Relaxed crystal structures

NbSi (I41/amd), relaxed in r2SCAN:
{"group": "I4_1/amd", "origin": 2, "cell": {"a": 3.607, "c": 18.887}, "sites": [["Nb", "8e", 0, 0.25, 0.1797], ["Si", "8e", 0, 0.25, 0.0411]]}

Nb6Si5 (Ccce), relaxed in r2SCAN:
{"group": "Ccce", "origin": 1, "cell": {"a": 6.53, "b": 17.063, "c": 6.54}, "sites": [["Nb", "16i", 0.1682, 0.0699, 0.6666], ["Nb", "8f", 0, 0.1853, 0], ["Si", "4a", 0, 0, 0], ["Si", "16i", 0.3705, 0.1756, 0.8714]]}
